Relaxed surfaces of SrBaH4 (P4/mmm)

Miller indices refer to the conventional cell with roughly a = 4.3 Å, c = 6.0 Å. A slab's termination, or an adsorbate's site, needn't be the most stable one. Unless it was free, the lattice is the bulk crystal's, which may come from another functional.

A (101) slab (4 Ba, 16 H and 4 Sr atoms), relaxed in r2SCAN:
24
Lattice="4.2958 0 0 0 7.4986 0 0 0 28.2227" pbc="T T F"
H 2.148 3.92 8.047
H 0 7.399 8.052
Ba 2.148 1.302 8.777
Sr 0 5.042 8.94
H 2.148 6.258 9.738
H 0 2.604 9.774
H 2.148 1.377 11.439
H 0 4.986 11.457
Sr 0 2.559 12.327
Ba 2.148 6.336 12.371
H 2.148 3.742 13.154
H 0 0.168 13.287
H 0 2.525 14.935
H 2.148 6.449 15.069
Sr 0 0.133 15.896
Ba 2.148 3.855 15.852
H 2.148 1.315 16.784
H 0 5.206 16.766
H 0 0.089 18.449
H 2.148 3.933 18.484
Sr 0 5.149 19.283
Ba 2.148 1.391 19.446
H 0 2.793 20.171
H 2.148 6.271 20.176

A (100) slab (8 Ba, 32 H and 8 Sr atoms), relaxed in r2SCAN:
48
Lattice="4.2958 0 0 0 12.2924 0 0 0 32.9831" pbc="T T F"
Ba 2.148 3.073 8.038
H 0 1.5 8.053
H 0 4.646 8.053
H 2.148 7.361 10.039
H 2.148 11.078 10.039
H 2.148 1.595 10.115
H 2.148 4.551 10.115
Sr 0 0.092 10.163
Sr 0 6.055 10.163
Ba 2.148 9.219 12.003
H 0 7.594 12.18
H 0 10.844 12.18
H 0 1.459 12.254
Ba 2.148 3.073 12.318
H 0 4.687 12.254
H 2.148 7.636 14.28
H 2.148 10.803 14.28
H 2.148 1.41 14.398
H 2.148 4.736 14.398
Sr 0 6.195 14.356
Sr 0 12.244 14.356
Ba 2.148 9.219 16.442
H 0 1.452 16.494
Ba 2.148 3.073 16.542
H 0 4.695 16.494
H 0 7.598 16.489
H 0 10.841 16.489
Sr 0 0.049 18.627
Sr 0 6.097 18.627
H 2.148 7.556 18.586
H 2.148 10.883 18.586
H 2.148 1.489 18.703
H 2.148 4.657 18.703
H 0 7.606 20.729
Ba 2.148 9.219 20.665
H 0 10.833 20.729
H 0 1.448 20.803
H 0 4.698 20.803
Ba 2.148 3.073 20.98
Sr 0 6.238 22.82
Sr 0 12.201 22.82
H 2.148 1.215 22.944
H 2.148 4.931 22.944
H 2.148 7.741 22.868
H 2.148 10.697 22.868
H 0 7.646 24.93
Ba 2.148 9.219 24.945
H 0 10.793 24.93

A (201) slab (6 Ba, 24 H and 6 Sr atoms), relaxed in r2SCAN with the first 14 atoms held:
36
Lattice="4.2958 0 0 0 13.0214 0 0 0 27.9659" pbc="T T F"
H 2.148 3.016 11.955
H 0 9.527 11.955
Sr 0 4.385 12.434
H 2.148 5.754 12.912
H 0 12.264 12.912
Ba 2.148 0.775 13.447
H 0 2.307 13.983
H 2.148 8.818 13.983
Sr 0 10.187 14.461
H 0 5.045 14.94
H 2.148 11.556 14.94
Ba 2.148 6.577 15.475
H 2.148 1.599 16.011
H 0 8.11 16.011
H 2.148 4.343 7.867
Sr 0 5.643 8.575
H 2.148 6.958 8.829
H 0 0.626 9.019
Ba 2.148 2.116 9.383
H 0 3.664 9.969
H 2.148 10.392 9.981
Sr 0 11.627 10.508
H 0 6.434 10.88
H 2.148 -0.001 10.951
Ba 2.148 8.058 11.303
Sr 0 2.943 16.542
H 0 10.821 16.918
H 2.148 4.377 17.032
Ba 2.148 12.361 17.501
H 0 0.774 17.817
H 2.148 7.379 17.999
Sr 0 8.794 18.421
H 0 3.892 18.941
H 2.148 10.081 18.987
Ba 2.148 5.27 19.461
H 0 6.812 19.977
